Relaxed surfaces of SrHfN2 (R-3m)

Miller indices refer to the conventional cell with roughly a = 3.4 Å, c = 17.8 Å. A slab's termination, or an adsorbate's site, needn't be the most stable one. Unless it was free, the lattice is the bulk crystal's, which may come from another functional.

A (10-14) slab (6 Hf, 12 N and 6 Sr atoms), relaxed in r2SCAN:
24
Lattice="3.341 0 0 0 7.0529 0 0 0 27.8441" pbc="T T F"
Sr 1.67 2.239 7.609
N 0 4.37 7.848
N 0 0.293 8.078
Hf 1.67 5.779 8.081
N 1.67 5.895 10.135
Hf 0 0.435 10.262
Sr 0 3.827 10.29
N 1.67 1.861 10.429
N 0 0.447 12.549
Hf 1.67 1.933 12.74
Sr 1.67 5.483 12.683
N 0 3.456 12.895
N 1.67 2.014 14.949
Hf 0 3.537 15.104
Sr 0 7.04 15.161
N 1.67 5.023 15.295
N 0 3.61 17.415
Sr 1.67 1.643 17.555
Hf 1.67 5.036 17.582
N 0 6.628 17.709
N 1.67 5.177 19.766
Hf 0 6.745 19.763
N 1.67 1.1 19.996
Sr 0 3.231 20.235
